Relaxed structures from a DFT study of interstitial H in amorphous In-Zn oxide (In:Zn = 5:1)

They can include metastable forms and reference structures, such as a clean host or a free molecule. Learned potentials proposed many of the starting structures, and made any amorphous part.

A periodic cell (HIn60O102Zn12, charge -1), relaxed in HSE06:
175
Lattice="13.2354 0 0 0 13.2354 0 0 0 13.2354" pbc="T T T"
O 10.927 3.017 0.121
O 3.364 4.376 0.096
Zn 13.222 6.332 0.341
In 6.822 6.267 0.426
O 0.761 11.677 0.539
In 7.593 13.124 0.64
O 8.308 1.845 0.712
In 12.9 3.027 0.713
O 4.833 6.943 0.85
O 11.293 10.464 0.845
O 9.047 8.588 0.884
O 6.681 4.185 1.101
In 4.004 8.9 1.118
O 5.569 12.916 1.094
O 0.095 1.019 1.219
O 11.181 6.213 1.193
Zn 4.863 3.643 1.347
In 11.138 8.445 1.277
O 1.54 6.32 1.372
O 3.513 2.198 1.493
In 12.086 12.344 1.457
O 3.936 10.923 1.605
O 1.704 9.322 1.681
Zn 2.41 4.693 1.849
O 6.305 9.413 1.806
O 0.91 3.58 2.33
In 1.927 11.315 2.368
O 7.787 12.064 2.448
O 10.549 0.007 2.496
In 7.791 2.996 2.457
O 6.997 6.703 2.543
In 4.495 0.812 2.714
In 8.081 8.517 2.667
In 1.593 1.649 2.786
O 4.127 4.753 2.841
In 5.86 11.215 2.838
O 2.624 13.156 2.757
O 11.438 3.567 2.873
In 1.327 7.619 2.892
In 10.504 5.513 3.026
O 12.392 8.171 2.988
In 4.977 6.582 3.085
O 3.512 8.017 3.192
O 13.154 11.754 3.27
O 5.927 2.34 3.393
O 8.708 4.577 3.428
In 10.79 1.731 3.59
O 9.509 7.311 3.775
O 8.696 1.732 3.859
In 9.356 12.152 3.859
O 13.037 1.661 4.034
O 10.508 10.451 4.091
H 2.31 10.765 4.126
In 12.56 9.928 4.198
O 3.081 2.104 4.32
Zn 4.358 3.524 4.35
In 12.998 3.843 4.312
O 7.821 9.647 4.34
O 5.406 12.863 4.259
O 0.936 5.722 4.373
In 7.91 6.068 4.628
O 5.071 10.149 4.558
In 6.98 0.993 4.808
O 1.074 8.551 4.784
O 11.442 5.411 4.925
In 3.118 9.295 4.925
O 5.931 6.714 5.032
In 12.869 13.04 5.02
O 10.827 0.25 5.215
In 12.729 7.036 5.287
In 9.614 9.057 5.374
O 8.079 12.583 5.489
In 6.334 8.77 5.598
O 3.827 4.798 5.712
O 11.634 8.655 5.894
O 13.054 11.098 5.94
Zn 5.017 11.585 5.935
Zn 2.288 1.914 6.041
O 1.252 0.309 6.223
O 0.873 3.428 6.199
In 1.865 5.283 6.232
O 8.242 7.709 6.17
O 11.243 2.968 6.286
Zn 10.2 4.582 6.326
O 6.444 2.277 6.379
O 8.192 4.929 6.415
O 4.088 8.13 6.449
O 3.216 10.712 6.623
In 4.801 6.164 6.912
In 10.264 1.217 6.99
O 0.235 6.367 7.127
O 6.619 10.119 7.084
In 1.558 11.785 7.138
O 9.835 10.331 7.306
In 7.989 11.674 7.381
In 11.97 10.057 7.453
O 5.564 12.559 7.562
In 5.257 1.317 7.737
O 3.341 2.007 7.737
In 12.806 2.84 7.796
In 7.243 3.615 7.845
In 8.347 6.646 7.907
O 12.094 0.88 8.007
O 2.873 5.728 8.039
O 10.293 5.739 7.963
Zn 3.683 9.287 7.954
O 9.005 0.076 8.148
O 6.177 7.147 8.211
O 9.196 2.839 8.271
O 5.288 4.489 8.448
O 0.059 11.258 8.556
In 12.102 6.385 8.669
Zn 6.691 9.194 8.845
O 11.529 8.555 8.93
In 3.304 3.808 9.035
O 2.742 12.316 8.981
O 1.21 2.79 9.183
Zn 4.736 11.809 9.218
O 6.574 1.897 9.272
O 12.129 4.194 9.351
O 7.876 5.142 9.356
O 8.392 8.096 9.448
O 2.331 8.996 9.392
In 9.674 9.79 9.423
O 4.928 9.874 9.371
O 7.821 10.869 9.452
In 2.152 6.901 9.617
In 2.182 0.977 9.663
In 9.914 4.303 9.671
In 8.645 1.36 9.766
In 11.869 13.039 9.785
In 5.943 5.934 9.942
In 1.411 10.981 10.139
O 0.164 6.814 10.232
O 10.703 11.413 10.28
O 3.696 2.195 10.413
O 10.67 1.334 10.473
O 4.185 7.053 10.515
O 2.362 4.999 10.649
O 0.59 13.122 10.642
Zn 5.558 1.262 10.887
In 0.507 4.007 10.862
O 10.544 6.004 10.902
Zn 7.352 11.976 10.939
O 5.424 12.54 10.924
In 12.17 8.368 10.991
In 3.955 9.147 11.075
O 8.879 3.143 11.205
O 13.222 10.087 11.308
In 8.911 7.254 11.386
O 10.168 8.99 11.466
O 8.065 0.456 11.605
O 2.704 10.766 11.777
O 5.868 5.209 11.859
O 7.073 7.793 12.134
O 1.085 2.454 12.271
In 10.366 11.06 12.333
O 3.004 0.317 12.398
In 7.202 3.521 12.37
In 3.722 6.133 12.401
In 9.959 1.444 12.457
O 5.549 2.286 12.484
O 5.212 10.003 12.549
In 3.354 2.4 12.569
O 12.793 4.752 12.585
O 2.822 8.14 12.609
In 0.965 0.24 12.695
O 8.2 11.301 12.685
In 10.594 4.966 12.794
O 8.598 5.546 12.779
In 4.284 11.951 12.836
O 11.124 12.964 12.848
O 12.69 8.087 13.033
In 1.087 9.637 12.986
In 7.196 9.567 13.156

A periodic cell (HIn60O102Zn12, charge +1), relaxed in r2SCAN:
175
Lattice="13.2354 0 0 0 13.2354 0 0 0 13.2354" pbc="T T T"
O 10.934 2.99 0.116
O 3.373 4.318 0.136
Zn 0.006 6.328 0.326
In 6.81 6.233 0.408
O 0.731 11.694 0.428
In 7.601 13.113 0.637
O 8.307 1.849 0.697
In 12.897 3.049 0.762
O 4.827 6.914 0.844
O 9.035 8.574 0.845
O 11.278 10.479 0.867
O 6.669 4.161 1.133
In 4.02 8.885 1.092
O 5.559 12.877 1.123
O 0.15 1.019 1.237
O 11.181 6.239 1.166
Zn 4.858 3.555 1.347
O 1.587 6.322 1.32
In 11.137 8.449 1.272
In 12.103 12.372 1.418
O 3.471 2.093 1.514
O 3.886 10.912 1.626
O 1.65 9.381 1.703
O 6.322 9.416 1.807
Zn 2.427 4.695 1.871
In 1.867 11.404 2.189
O 10.564 0.101 2.384
O 0.946 3.591 2.377
O 7.806 12.011 2.443
In 7.798 2.962 2.474
O 7.016 6.703 2.555
In 8.077 8.538 2.641
In 4.455 0.795 2.812
In 1.611 1.619 2.792
O 11.487 3.604 2.795
O 4.14 4.693 2.847
In 5.785 11.246 2.751
In 1.33 7.623 2.853
In 10.512 5.541 2.993
O 12.386 8.12 3.035
In 4.977 6.534 3.056
O 2.588 13.044 3.075
O 3.516 8 3.158
O 13.19 11.767 3.246
O 5.943 2.3 3.425
O 8.756 4.541 3.447
In 10.823 1.787 3.573
O 9.481 7.385 3.772
In 9.452 12.242 3.782
O 8.716 1.653 3.873
O 13.032 1.67 4.028
O 10.456 10.419 4.035
In 12.541 9.968 4.159
O 3.134 2.088 4.316
In 13.021 3.872 4.292
O 0.988 5.822 4.338
O 5.394 12.801 4.284
Zn 4.434 3.497 4.372
O 7.769 9.68 4.433
O 5.061 10.085 4.534
In 7.894 6.041 4.602
H 7.656 10.647 4.598
O 1.16 8.767 4.675
In 6.997 0.903 4.82
O 11.447 5.431 4.891
In 3.183 9.171 4.941
O 5.896 6.65 5.031
In 12.888 13.085 5.053
O 10.803 0.227 5.16
In 12.728 7.064 5.223
In 9.663 9.031 5.416
O 7.988 12.31 5.357
O 3.835 4.727 5.732
In 6.234 8.646 5.732
O 11.691 8.691 5.879
O 13.056 11.135 5.921
Zn 5.026 11.541 5.925
Zn 2.335 1.936 6.029
O 8.214 7.713 6.134
O 11.261 2.982 6.171
O 0.899 3.449 6.15
In 1.886 5.308 6.219
O 1.263 0.367 6.282
Zn 10.195 4.579 6.287
O 6.482 2.231 6.368
O 8.188 4.925 6.4
O 4.111 8.078 6.504
O 3.187 10.678 6.5
In 10.251 1.264 6.932
In 4.82 6.068 6.956
O 0.275 6.439 7.073
O 6.576 10.098 7.089
In 1.571 11.793 7.122
O 9.83 10.308 7.279
In 7.964 11.654 7.385
In 11.989 10.075 7.462
O 5.599 12.521 7.545
In 5.279 1.289 7.74
O 3.352 1.977 7.74
In 12.829 2.841 7.747
In 7.26 3.601 7.844
O 12.092 0.882 7.905
O 10.309 5.746 7.907
In 8.361 6.639 7.889
O 8.947 0.11 8.038
Zn 3.665 9.307 7.955
O 2.881 5.705 8.051
O 9.232 2.848 8.23
O 6.196 7.144 8.19
O 5.314 4.471 8.469
In 12.127 6.391 8.615
O 0.04 11.311 8.551
O 11.541 8.542 8.909
Zn 6.692 9.178 8.874
O 2.786 12.266 8.936
In 3.322 3.804 9.063
O 1.233 2.825 9.156
Zn 4.773 11.803 9.22
O 6.592 1.894 9.281
O 12.137 4.2 9.301
O 7.906 5.142 9.361
O 8.384 8.094 9.436
O 2.316 9.009 9.366
In 9.679 9.772 9.412
O 4.929 9.868 9.359
O 7.812 10.865 9.444
In 2.212 0.973 9.551
In 2.167 6.905 9.619
In 8.665 1.35 9.729
In 9.944 4.304 9.658
In 11.894 13.023 9.695
In 5.986 5.949 9.977
In 1.409 10.984 10.132
O 0.177 6.755 10.226
O 10.677 11.431 10.221
O 10.697 1.328 10.4
O 3.714 2.166 10.411
O 4.202 7.054 10.514
O 0.618 13.136 10.547
O 2.394 5.005 10.7
In 0.498 4.03 10.848
Zn 5.566 1.272 10.887
O 10.578 6.031 10.889
Zn 7.393 11.987 10.931
O 5.449 12.54 10.922
In 12.161 8.309 10.982
In 3.968 9.135 11.074
O 8.912 3.13 11.192
O 13.186 10.075 11.277
In 8.912 7.241 11.385
O 10.172 8.991 11.462
O 8.097 0.46 11.596
O 2.711 10.753 11.766
O 5.854 5.156 11.873
O 7.041 7.771 12.091
O 1.059 2.469 12.264
In 10.428 11.058 12.29
O 2.958 0.293 12.414
In 9.999 1.424 12.411
In 7.226 3.459 12.399
In 3.691 6.077 12.393
O 5.545 2.23 12.53
In 0.879 0.292 12.6
In 3.329 2.364 12.565
O 12.788 4.756 12.592
O 2.806 8.132 12.611
O 5.207 9.995 12.58
O 8.235 11.305 12.667
O 11.266 12.973 12.747
In 10.596 4.946 12.776
O 8.594 5.521 12.771
In 4.287 11.968 12.791
In 1.089 9.606 12.944
O 12.705 8.085 13.04
In 7.221 9.56 13.118

A periodic cell (HIn60O102Zn12, charge +1), relaxed in HSE06:
175
Lattice="13.2354 0 0 0 13.2354 0 0 0 13.2354" pbc="T T T"
O 10.936 3 0.11
O 3.374 4.339 0.108
Zn 13.233 6.321 0.329
In 6.831 6.242 0.415
O 0.732 11.694 0.416
O 8.307 1.817 0.716
In 12.905 3.025 0.717
In 7.606 13.097 0.661
O 4.847 6.928 0.839
O 11.303 10.474 0.845
O 9.065 8.618 0.892
O 6.682 4.159 1.11
In 4.03 8.89 1.088
O 5.569 12.867 1.119
O 0.154 1.011 1.206
O 11.174 6.232 1.188
Zn 4.859 3.587 1.338
In 11.156 8.452 1.269
O 1.558 6.333 1.354
In 12.102 12.367 1.4
O 3.481 2.124 1.507
O 3.894 10.904 1.63
O 1.658 9.39 1.689
Zn 2.416 4.7 1.846
O 6.341 9.433 1.826
In 1.871 11.408 2.166
O 0.926 3.581 2.34
O 10.611 0.067 2.452
In 7.79 2.96 2.465
O 7.011 6.714 2.546
O 7.81 12.017 2.467
In 8.084 8.527 2.655
In 4.457 0.809 2.789
In 1.607 1.626 2.773
O 11.459 3.589 2.839
O 4.139 4.724 2.829
In 5.784 11.253 2.754
In 1.333 7.65 2.856
In 10.491 5.519 3.001
O 12.393 8.146 3.034
O 2.593 13.064 3.004
In 4.985 6.553 3.052
O 3.528 8.011 3.152
O 13.205 11.748 3.231
O 5.941 2.297 3.407
O 8.719 4.556 3.425
In 10.816 1.775 3.594
O 9.466 7.366 3.795
In 9.456 12.229 3.806
O 8.71 1.661 3.858
O 13.042 1.667 4.017
O 10.459 10.42 4.074
In 12.542 9.967 4.165
O 3.111 2.089 4.304
Zn 4.381 3.518 4.348
In 13.024 3.87 4.271
O 0.965 5.811 4.349
O 5.395 12.816 4.259
O 7.782 9.66 4.443
O 5.071 10.09 4.547
In 7.892 6.042 4.614
H 7.663 10.623 4.583
O 1.183 8.771 4.665
In 7 0.909 4.802
O 11.436 5.424 4.887
In 3.201 9.165 4.942
O 5.909 6.669 5.023
In 12.887 13.069 5.012
O 10.818 0.245 5.191
In 12.714 7.047 5.218
In 9.673 9.014 5.428
O 7.995 12.329 5.366
O 3.809 4.77 5.708
In 6.245 8.654 5.748
O 11.7 8.678 5.879
O 13.033 11.136 5.91
Zn 5.017 11.558 5.916
Zn 2.301 1.923 6.019
O 0.875 3.448 6.148
O 1.251 0.334 6.247
O 11.251 2.974 6.232
In 1.859 5.299 6.226
O 8.221 7.716 6.155
Zn 10.203 4.584 6.308
O 6.496 2.217 6.365
O 8.191 4.927 6.402
O 4.131 8.086 6.5
O 3.172 10.669 6.497
In 4.804 6.074 6.943
In 10.278 1.248 6.975
O 0.244 6.419 7.066
O 6.609 10.104 7.095
In 1.557 11.778 7.105
O 9.848 10.3 7.29
In 8 11.649 7.381
In 11.995 10.064 7.458
O 5.56 12.534 7.537
In 5.274 1.297 7.719
O 3.352 1.983 7.724
In 12.816 2.852 7.761
In 7.262 3.593 7.831
O 10.302 5.748 7.934
In 8.354 6.635 7.898
O 12.098 0.892 7.977
O 2.868 5.704 8.043
Zn 3.67 9.307 7.956
O 8.95 0.112 8.051
O 6.188 7.122 8.18
O 9.22 2.845 8.258
O 5.295 4.461 8.448
O 0.081 11.251 8.532
In 12.121 6.389 8.623
O 11.537 8.544 8.912
Zn 6.709 9.198 8.88
O 2.763 12.278 8.927
O 1.224 2.815 9.145
In 3.308 3.794 9.051
Zn 4.757 11.805 9.213
O 6.576 1.891 9.26
O 12.139 4.201 9.316
O 7.885 5.13 9.342
O 8.387 8.091 9.441
O 2.342 8.985 9.379
In 9.693 9.769 9.419
O 4.936 9.867 9.365
O 7.845 10.871 9.444
In 2.191 0.973 9.527
In 2.169 6.893 9.622
In 8.646 1.355 9.736
In 9.927 4.305 9.665
In 11.877 13.043 9.757
In 5.965 5.922 9.941
In 1.426 10.976 10.121
O 0.174 6.784 10.207
O 10.719 11.408 10.248
O 10.664 1.326 10.434
O 3.681 2.152 10.401
O 4.204 7.044 10.519
O 0.617 13.131 10.562
O 2.382 4.994 10.669
In 0.503 4.021 10.843
Zn 5.559 1.264 10.875
O 10.553 6.001 10.898
Zn 7.38 11.985 10.932
O 5.438 12.532 10.92
In 12.174 8.333 10.976
In 3.972 9.133 11.073
O 8.885 3.14 11.201
O 0.004 10.051 11.27
In 8.919 7.244 11.384
O 10.181 8.984 11.459
O 8.073 0.465 11.582
O 2.727 10.755 11.753
O 5.876 5.19 11.857
O 7.086 7.792 12.14
O 1.073 2.462 12.25
In 10.393 11.055 12.308
In 9.958 1.442 12.427
In 7.206 3.488 12.377
In 3.736 6.093 12.392
O 2.997 0.298 12.463
O 5.536 2.268 12.489
In 0.941 0.282 12.605
In 3.342 2.374 12.556
O 12.793 4.747 12.583
O 2.829 8.135 12.618
O 5.212 9.984 12.585
O 8.218 11.307 12.679
In 10.599 4.954 12.789
O 8.61 5.545 12.784
In 4.305 11.954 12.789
O 11.16 12.97 12.793
In 1.105 9.596 12.941
O 12.704 8.081 13.03
In 7.224 9.568 13.151

A periodic cell (HIn60O102Zn12, charge +1), relaxed in r2SCAN:
175
Lattice="13.2354 0 0 0 13.2354 0 0 0 13.2354" pbc="T T T"
In 6.969 0.534 0.1
O 10.941 2.956 0.112
O 3.391 4.267 0.154
Zn 13.217 6.312 0.332
In 6.774 6.234 0.426
O 0.718 11.66 0.455
O 8.328 1.994 0.618
In 12.89 3.029 0.794
O 8.997 8.482 0.815
O 4.785 6.878 0.85
O 11.217 10.444 0.889
O 6.608 4.154 1.116
In 4.008 8.862 1.1
O 11.176 6.199 1.154
O 5.517 12.838 1.161
O 0.144 0.994 1.266
O 1.582 6.304 1.303
In 11.106 8.408 1.275
Zn 4.831 3.549 1.447
O 3.514 2.036 1.535
In 12.083 12.312 1.457
O 3.889 10.901 1.627
H 8.261 11.668 1.608
O 1.66 9.354 1.71
O 6.286 9.378 1.752
Zn 2.414 4.696 1.888
In 1.875 11.379 2.203
O 10.559 0.027 2.447
In 7.811 3.015 2.446
O 0.967 3.559 2.393
O 6.991 6.66 2.549
O 7.873 11.938 2.454
In 8.067 8.492 2.634
In 1.615 1.589 2.808
O 11.505 3.574 2.784
In 5.851 11.16 2.806
In 4.447 0.751 2.903
O 4.099 4.69 2.9
In 1.327 7.594 2.858
In 10.525 5.515 2.999
O 12.387 8.088 3.026
In 4.966 6.522 3.088
O 2.581 13.015 3.126
O 3.504 7.98 3.172
O 13.214 11.739 3.26
O 5.938 2.32 3.391
O 8.756 4.548 3.455
In 10.835 1.751 3.56
O 9.522 7.318 3.75
O 8.731 1.704 3.814
In 9.454 12.204 3.913
O 13.053 1.657 4.047
O 10.507 10.43 4.023
In 12.559 9.937 4.168
In 13.022 3.85 4.31
O 0.976 5.811 4.337
O 7.772 9.639 4.304
O 5.515 12.775 4.271
O 3.167 2.054 4.354
Zn 4.437 3.496 4.43
O 4.998 10.097 4.511
In 7.911 6.054 4.616
O 1.147 8.743 4.68
In 7.024 1.012 4.812
O 11.457 5.377 4.902
O 5.908 6.671 5.041
In 3.162 9.154 4.963
In 12.913 13.061 5.058
O 10.845 0.226 5.179
In 12.689 7.048 5.213
In 9.6 9.064 5.342
O 8.115 12.599 5.488
In 6.33 8.721 5.58
O 3.837 4.749 5.759
O 11.644 8.677 5.856
O 13.073 11.114 5.928
Zn 5.074 11.492 5.964
Zn 2.316 1.938 6.056
O 8.235 7.706 6.149
O 11.257 2.955 6.192
O 0.906 3.45 6.17
In 1.881 5.325 6.224
O 1.266 0.358 6.311
O 6.402 2.332 6.325
Zn 10.181 4.546 6.295
O 8.184 4.923 6.408
O 4.092 8.079 6.51
O 3.187 10.678 6.516
In 10.242 1.222 6.941
In 4.826 6.118 6.959
O 6.538 10.139 7.025
O 0.264 6.45 7.063
In 1.569 11.778 7.145
O 9.813 10.316 7.262
In 11.966 10.055 7.438
In 7.974 11.666 7.374
O 5.586 12.534 7.572
In 5.258 1.295 7.668
O 3.339 1.987 7.781
In 12.818 2.829 7.756
O 12.091 0.873 7.927
In 7.231 3.627 7.853
O 10.307 5.726 7.913
In 8.365 6.644 7.897
Zn 3.664 9.303 7.955
O 9.023 0.056 8.137
O 2.86 5.709 8.066
O 9.206 2.84 8.205
O 6.194 7.169 8.223
O 5.297 4.5 8.488
In 12.123 6.39 8.604
O 0.019 11.29 8.554
Zn 6.664 9.171 8.807
O 11.533 8.533 8.899
O 2.781 12.274 8.97
In 3.312 3.825 9.077
O 6.58 1.89 9.224
O 1.226 2.823 9.175
O 12.134 4.193 9.305
Zn 4.772 11.81 9.253
O 7.895 5.148 9.374
O 8.389 8.085 9.443
O 2.306 9.005 9.373
In 9.667 9.761 9.399
O 4.918 9.878 9.36
O 7.783 10.833 9.404
In 2.184 0.974 9.571
In 9.943 4.301 9.636
In 2.143 6.902 9.627
In 8.672 1.373 9.728
In 11.864 12.993 9.693
In 5.978 5.984 9.993
In 1.381 10.974 10.138
O 0.155 6.747 10.23
O 10.657 11.405 10.24
O 10.698 1.303 10.436
O 3.682 2.19 10.473
O 4.174 7.036 10.528
O 0.595 13.121 10.554
Zn 5.46 1.293 10.725
O 2.371 5.001 10.728
In 0.479 4.011 10.864
O 10.558 6.002 10.91
Zn 7.406 11.893 10.937
In 12.148 8.303 10.982
O 5.464 12.554 10.981
O 8.92 3.118 11.145
In 3.936 9.112 11.059
O 13.171 10.063 11.291
In 8.908 7.227 11.388
O 10.17 8.96 11.459
O 8.136 0.404 11.563
O 2.679 10.729 11.77
O 5.814 5.115 11.857
O 7.003 7.702 12.054
O 1.042 2.438 12.283
In 10.386 11.031 12.303
O 2.921 0.262 12.439
In 10.027 1.36 12.445
In 7.278 3.59 12.351
In 3.639 6.052 12.406
O 5.72 2.074 12.482
In 0.813 0.255 12.612
In 3.274 2.32 12.62
O 12.785 4.728 12.608
O 2.779 8.112 12.611
O 5.173 9.961 12.554
O 8.234 11.21 12.629
In 10.588 4.908 12.774
O 8.56 5.467 12.781
In 4.214 11.898 12.815
O 11.314 12.933 12.762
O 12.685 8.07 13.047
In 1.07 9.575 12.958
In 7.187 9.51 13.067

A periodic cell (HIn60O102Zn12, charge +1), relaxed in HSE06:
175
Lattice="13.2354 0 0 0 13.2354 0 0 0 13.2354" pbc="T T T"
In 6.92 0.595 0.062
O 10.939 2.959 0.099
O 3.386 4.29 0.128
Zn 13.211 6.304 0.339
In 6.798 6.249 0.442
O 0.719 11.662 0.441
O 8.304 2.001 0.619
In 12.889 3.006 0.757
O 4.808 6.894 0.846
O 9.035 8.523 0.872
O 11.254 10.434 0.866
O 6.611 4.168 1.104
In 4.026 8.871 1.094
O 5.534 12.847 1.139
O 0.144 0.988 1.236
O 11.17 6.19 1.175
O 1.555 6.318 1.339
In 11.13 8.41 1.276
Zn 4.825 3.587 1.435
In 12.079 12.306 1.438
O 3.522 2.069 1.523
O 3.898 10.904 1.621
H 8.244 11.725 1.646
O 1.673 9.367 1.697
O 6.302 9.4 1.772
Zn 2.399 4.702 1.869
In 1.877 11.386 2.179
In 7.792 3.022 2.444
O 0.945 3.55 2.361
O 6.99 6.686 2.548
O 7.875 11.905 2.518
O 10.592 13.223 2.507
In 8.08 8.497 2.657
In 1.602 1.596 2.79
O 11.477 3.554 2.815
In 5.838 11.176 2.805
In 4.442 0.777 2.887
O 4.094 4.726 2.884
In 1.335 7.623 2.862
In 10.503 5.493 3.006
O 12.399 8.107 3.03
In 4.976 6.544 3.084
O 2.583 13.037 3.055
O 3.52 7.997 3.164
O 13.224 11.723 3.245
O 5.934 2.322 3.38
O 8.717 4.566 3.434
In 10.819 1.734 3.57
O 8.721 1.716 3.797
O 9.516 7.293 3.777
In 9.467 12.176 3.949
O 13.054 1.652 4.034
O 10.521 10.418 4.067
In 12.569 9.933 4.177
O 5.505 12.795 4.243
O 3.142 2.059 4.337
In 13.017 3.844 4.292
O 0.958 5.801 4.347
O 7.805 9.608 4.336
Zn 4.383 3.52 4.405
O 5.016 10.103 4.522
In 7.911 6.058 4.631
O 1.176 8.756 4.667
In 7.031 1.005 4.79
O 11.451 5.361 4.895
O 5.919 6.689 5.035
In 3.187 9.151 4.964
In 12.906 13.046 5.019
O 10.853 0.243 5.207
In 12.677 7.026 5.205
In 9.622 9.03 5.357
O 8.113 12.596 5.491
In 6.351 8.729 5.592
O 3.813 4.786 5.74
O 11.664 8.658 5.863
O 13.05 11.116 5.92
Zn 2.283 1.924 6.044
Zn 5.074 11.495 5.969
O 0.884 3.446 6.166
In 1.856 5.314 6.229
O 8.244 7.7 6.176
O 1.255 0.325 6.27
O 6.427 2.307 6.32
O 11.253 2.95 6.254
Zn 10.19 4.549 6.317
O 8.189 4.921 6.409
O 4.105 8.085 6.508
O 3.172 10.667 6.516
In 4.812 6.126 6.944
In 10.272 1.212 6.985
O 6.559 10.152 7.027
O 0.233 6.423 7.054
In 1.557 11.766 7.126
O 9.835 10.303 7.275
In 11.976 10.042 7.438
In 8.015 11.654 7.369
In 5.251 1.305 7.642
O 5.542 12.549 7.567
O 3.337 1.992 7.762
In 12.809 2.839 7.773
In 7.236 3.616 7.835
O 10.302 5.725 7.942
In 8.358 6.634 7.91
O 12.1 0.882 7.997
Zn 3.664 9.3 7.958
O 9.015 0.065 8.14
O 2.846 5.706 8.059
O 9.197 2.837 8.228
O 6.185 7.15 8.217
O 5.279 4.485 8.462
O 0.062 11.235 8.536
In 12.119 6.388 8.609
Zn 6.674 9.183 8.806
O 11.535 8.53 8.903
O 2.756 12.287 8.962
In 3.296 3.815 9.059
O 6.561 1.887 9.201
O 1.219 2.815 9.169
Zn 4.753 11.813 9.245
O 12.136 4.191 9.323
O 7.874 5.131 9.354
O 8.39 8.079 9.448
O 2.33 8.981 9.388
In 9.68 9.752 9.408
O 4.923 9.879 9.367
O 7.815 10.836 9.393
In 2.163 0.974 9.552
In 9.93 4.295 9.645
In 2.148 6.889 9.632
In 8.647 1.375 9.732
In 11.851 13.006 9.75
In 5.954 5.947 9.953
In 1.399 10.965 10.128
O 0.155 6.766 10.212
O 10.706 11.372 10.257
O 10.654 1.284 10.463
O 3.652 2.179 10.461
O 4.179 7.03 10.53
O 0.593 13.117 10.572
Zn 5.443 1.299 10.705
O 2.365 4.992 10.702
In 0.486 4.008 10.862
O 10.53 5.966 10.922
Zn 7.389 11.885 10.933
In 12.165 8.32 10.976
O 5.453 12.557 10.976
O 8.89 3.118 11.141
In 3.944 9.11 11.06
O 13.227 10.035 11.285
In 8.914 7.225 11.383
O 10.185 8.939 11.453
O 8.097 0.411 11.56
O 5.832 5.149 11.841
O 2.698 10.733 11.758
O 7.056 7.72 12.115
O 1.056 2.435 12.273
In 7.277 3.628 12.345
In 10.363 11.019 12.316
O 5.706 2.125 12.446
In 3.691 6.067 12.402
O 2.961 0.271 12.477
In 9.988 1.369 12.457
In 0.879 0.247 12.619
In 3.28 2.337 12.609
O 12.789 4.717 12.604
O 2.806 8.116 12.619
O 5.181 9.952 12.559
O 8.238 11.177 12.593
In 10.591 4.914 12.79
O 8.568 5.469 12.795
In 4.232 11.887 12.81
O 11.214 12.926 12.802
O 12.69 8.063 13.039
In 1.088 9.564 12.955
In 7.196 9.518 13.105
